Relaxed structures: GaAs0.6875Sb0.3125/Al0.1875Ga0.8125As0.6875Sb0.3125 on AlAs(001)

Each layer is strained to the substrate's lattice, and an alloy is one quasirandom cell.

Bulk Al0.1875Ga0.8125As0.6875Sb0.3125, strained in its (001) plane (3 Al, 11 As, 13 Ga and 5 Sb atoms), relaxed in r2SCAN+rVV10:
32
Lattice="8.0115 0 0 0 8.0115 0 0 0 11.8422" pbc="T T T"
Al 0.121 7.906 0.749
Ga 0.001 4.086 0.815
Ga 3.881 0.007 0.859
Ga 4.015 4.012 0.921
As 1.986 4.022 2.296
As 6.033 4.029 2.311
As 1.968 7.997 2.318
Sb 6.024 8.006 2.281
Ga 1.986 2.001 3.713
Ga 2 6.013 3.734
Ga 6.023 2.09 3.802
Ga 6.005 5.939 3.819
As 0.028 2 5.186
As 3.977 2.006 5.179
As 0.022 6.013 5.18
As 3.976 6.01 5.177
Ga 0.082 4.011 6.555
Ga 3.91 4.023 6.573
Al 0.004 8.007 6.617
Ga 4.006 7.995 6.63
As 1.985 4.034 8.041
Sb 6.013 4.014 8.082
As 1.991 7.987 8.056
As 6.026 7.983 8.066
Al 2.001 2.022 9.4
Ga 1.944 5.99 9.518
Ga 5.999 1.893 9.552
Ga 6.1 6.094 9.63
Sb 0.041 2.006 11.094
Sb 3.956 2.017 11.112
As 0.051 5.999 11.088
Sb 3.986 6.008 11.119

A superlattice of the two layers (4 Al, 36 As, 44 Ga and 12 Sb atoms), relaxed in r2SCAN:
96
Lattice="8.0115 0 0 0 8.0115 0 0 0 35.4883" pbc="T T T"
Ga 0.074 0.001 0.69
Ga 3.919 0.011 0.666
Ga 0.019 4.01 0.841
Ga 3.983 3.998 0.821
As 2.006 0.001 2.179
Sb 5.994 8.009 2.215
As 2.008 4.008 2.277
As 5.999 4.005 2.256
Ga 2.003 1.973 3.651
Ga 2.015 6.041 3.663
Ga 6.004 2.077 3.752
Ga 5.994 5.931 3.764
As 0.029 1.994 5.118
As 3.972 1.994 5.128
As 0.03 6.018 5.119
As 3.973 6.016 5.171
Ga 0.09 4.006 6.507
Ga 3.905 3.981 6.549
Ga 0.004 0.002 6.574
Ga 4.001 0.025 6.613
As 1.984 0.018 8.039
As 6.029 0.034 8.037
As 1.978 3.978 8.027
Sb 6.023 3.991 8.056
Ga 1.999 5.988 9.41
Ga 1.933 2.012 9.508
Ga 6.006 6.124 9.521
Ga 6.111 1.908 9.62
As 0.05 2 11.098
Sb 3.985 1.992 11.108
Sb 0.034 6.017 11.088
Sb 3.967 6.01 11.099
Ga 0.12 0.09 12.619
Ga 8.004 3.925 12.647
Ga 4.024 4 12.744
Ga 3.87 8.007 12.723
As 1.985 3.988 14.104
As 1.968 0.018 14.217
Sb 6.027 0.007 14.15
As 6.034 3.978 14.158
Ga 2.001 2.055 15.606
Ga 1.98 5.957 15.574
Ga 6.008 2.079 15.698
Ga 6.031 5.911 15.665
As 3.976 5.959 17.032
As 3.974 2.049 17.07
As 0.029 2.051 17.077
As 0.031 5.955 17.076
Al 0.093 0 18.414
Ga 3.922 8.002 18.41
Ga 0.021 4.001 18.575
Ga 3.986 4.012 18.552
As 2.005 -0.001 19.923
Sb 6.003 0.003 19.95
As 2.012 4.003 20.01
As 6 4.005 19.99
Ga 2.017 1.975 21.404
Ga 2.004 6.034 21.39
Ga 5.993 2.081 21.501
Ga 6.002 5.934 21.485
As 0.029 1.99 22.861
As 3.974 1.997 22.91
As 0.025 6.02 22.854
As 3.974 6.017 22.864
Ga 0.081 4.009 24.243
Ga 3.907 4.034 24.285
Al 0.004 8.006 24.315
Ga 4.006 7.985 24.354
As 1.977 4.036 25.759
Sb 6.017 4.018 25.801
As 1.984 7.987 25.776
As 6.033 7.983 25.783
Al 2 2.023 27.132
Ga 6.003 1.89 27.282
Ga 1.938 5.994 27.252
Ga 6.104 6.102 27.363
Sb 0.042 1.996 28.84
As 0.05 6.013 28.837
Sb 3.957 2.006 28.856
Sb 3.986 6.021 28.862
Ga 8.002 4.09 30.395
Al 0.131 7.907 30.373
Ga 3.871 0.007 30.483
Ga 4.026 4.014 30.5
As 1.982 4.026 31.858
As 6.036 4.035 31.915
Sb 6.026 8.002 31.91
As 1.966 7.993 31.978
Ga 1.977 2.055 33.33
Ga 6.028 2.1 33.422
Ga 2 5.956 33.366
Ga 6.005 5.932 33.459
As 0.028 2.055 34.832
As 3.973 2.056 34.785
As 0.027 5.962 34.835
As 3.972 5.959 34.828
